Relaxed structures: P63/mmc NbSe2(0001) on P42/mnm GeO2(100)

5 cells of NbSe2(0001) on 4 of GeO2(100), with [1-100] along [001]; the film is strained by +1.5% and −4.2% in the plane and +1.1% along its normal. The learned potential PET-MAD placed the film on the substrate, for up to three pairs of terminations. DFT then relaxed up to 6 Å on each side of the interface, with the rest of the substrate held and the rest of the film rigid, and the same atoms of each slab alone.

The interface (32 Ge, 10 Nb, 64 O and 20 Se atoms), relaxed in r2SCAN+rVV10:
126
Lattice="-5.7505 0 0 -2.8753 -8.7991 0 0 0 43.2" pbc="T T F"
O -5.751 -7.196 6.736
O -2.876 -7.196 6.736
O -5.751 -2.797 6.736
O -2.876 -2.797 6.736
Ge -7.189 -6.675 7.708
Ge -4.314 -6.675 7.708
Ge -4.314 -2.275 7.708
Ge -1.438 -2.275 7.708
O -5.75 -5.596 8.478
O -2.875 -5.596 8.478
O -5.75 -1.196 8.478
O -2.875 -1.196 8.478
O -7.188 -7.876 9.092
O -4.313 -7.876 9.092
O -4.313 -3.476 9.092
O -1.438 -3.476 9.092
Ge -5.75 -8.797 9.906
Ge -2.875 -8.797 9.906
Ge -5.75 -4.397 9.906
Ge -2.875 -4.397 9.906
O -7.188 -5.254 10.751
O -4.312 -5.254 10.751
O -4.312 -0.855 10.751
O -1.437 -0.855 10.751
O -5.751 -7.454 11.258
O -2.875 -7.454 11.258
O -5.751 -3.055 11.258
O -2.875 -3.055 11.258
Ge -7.188 -6.599 12.109
Ge -4.313 -6.599 12.109
Ge -4.313 -2.2 12.109
Ge -1.438 -2.2 12.109
O -5.75 -5.744 12.965
O -2.875 -5.744 12.965
O -5.75 -1.344 12.965
O -2.875 -1.344 12.965
O -7.188 -7.943 13.453
O -4.313 -7.943 13.453
O -4.313 -3.544 13.453
O -1.438 -3.544 13.453
Ge -5.75 -4.4 14.309
Ge -2.875 -4.4 14.309
Ge -2.875 0 14.309
Ge 0 0 14.309
O -7.188 -5.255 15.165
O -4.313 -5.255 15.165
O -4.313 -0.856 15.165
O -1.438 -0.856 15.165
O -5.75 -7.455 15.653
O -2.875 -7.455 15.653
O -5.75 -3.055 15.653
O -2.875 -3.055 15.653
Ge -7.188 -6.599 16.509
Ge -4.313 -6.599 16.509
Ge -4.313 -2.2 16.509
Ge -1.438 -2.2 16.509
O -5.75 -5.744 17.364
O -2.875 -5.744 17.364
O -5.75 -1.344 17.364
O -2.875 -1.344 17.364
O -7.188 -7.943 17.853
O -4.313 -7.943 17.853
O -4.313 -3.544 17.853
O -1.438 -3.544 17.853
Ge -5.75 -4.4 18.709
Ge -2.875 -4.4 18.709
Ge -2.875 0 18.709
Ge 0 0 18.709
O -7.187 -5.259 19.554
O -4.313 -5.259 19.555
O -4.313 -0.859 19.554
O -1.437 -0.86 19.554
O -5.75 -7.458 20.066
O -2.876 -7.461 20.066
O -5.75 -3.059 20.066
O -2.875 -3.06 20.066
Ge -7.188 -6.597 20.908
Ge -4.311 -6.596 20.91
Ge -4.312 -2.197 20.909
Ge -1.438 -2.196 20.91
O -5.75 -5.676 21.718
O -2.874 -5.675 21.718
O -5.749 -1.275 21.718
O -2.875 -1.274 21.72
O -7.187 -7.796 22.337
O -4.308 -7.793 22.34
O -4.309 -3.396 22.337
O -1.435 -3.396 22.339
Ge -5.746 -4.477 23.105
Ge -2.87 -4.476 23.102
Ge -5.747 -0.078 23.104
Ge -2.871 -0.074 23.105
O -7.185 -5.024 24.061
O -4.306 -5.018 24.064
O -4.308 -0.618 24.066
O -1.434 -0.62 24.062
Se -5.758 -7.606 26.813
Se -2.89 -5.872 26.845
Se -2.877 -2.34 26.808
Se -5.771 -4.079 26.861
Se -5.774 -0.582 26.886
Nb -7.681 -7.646 28.53
Nb -4.838 -5.823 28.521
Nb -2.007 -4.127 28.524
Nb -4.777 -2.33 28.531
Nb -2.022 -0.565 28.523
Se -5.753 -7.601 30.206
Se -2.89 -5.86 30.201
Se -5.771 -4.081 30.184
Se -2.869 -2.333 30.216
Se -5.774 -0.573 30.183
Se -3.726 -7.693 33.225
Se -6.601 -5.933 33.225
Se -3.726 -4.173 33.225
Se -0.851 -2.414 33.225
Se -3.726 -0.654 33.225
Nb -7.532 -7.693 34.89
Nb -4.657 -5.934 34.89
Nb -1.782 -4.174 34.89
Nb -4.657 -2.414 34.89
Nb -1.782 -0.654 34.89
Se -3.725 -7.693 36.577
Se -6.601 -5.933 36.577
Se -3.725 -4.173 36.577
Se -0.85 -2.413 36.577
Se -3.725 -0.653 36.577

The strained slab of P63/mmc NbSe2(0001) alone (10 Nb and 20 Se atoms), relaxed in r2SCAN+rVV10:
30
Lattice="-5.7505 0 0 -2.8753 -8.7991 0 0 0 23.04" pbc="T T F"
Se -5.762 -7.624 6.665
Se -2.887 -5.863 6.663
Se -5.763 -4.104 6.663
Se -2.889 -2.344 6.664
Se -5.762 -0.585 6.663
Nb -7.72 -7.625 8.352
Nb -4.84 -5.866 8.352
Nb -1.967 -4.103 8.352
Nb -4.844 -2.349 8.352
Nb -1.963 -0.587 8.353
Se -5.765 -7.622 10.021
Se -2.889 -5.861 10.024
Se -5.765 -4.102 10.023
Se -2.891 -2.342 10.023
Se -5.763 -0.583 10.024
Se -3.795 -7.621 12.987
Se -6.671 -5.862 12.987
Se -3.795 -4.102 12.987
Se -0.92 -2.342 12.987
Se -3.795 -0.582 12.987
Nb -7.602 -7.622 14.652
Nb -4.727 -5.862 14.652
Nb -1.851 -4.102 14.652
Nb -4.727 -2.342 14.652
Nb -1.851 -0.582 14.652
Se -3.795 -7.621 16.339
Se -6.67 -5.861 16.339
Se -3.795 -4.101 16.339
Se -0.92 -2.341 16.339
Se -3.795 -0.582 16.339
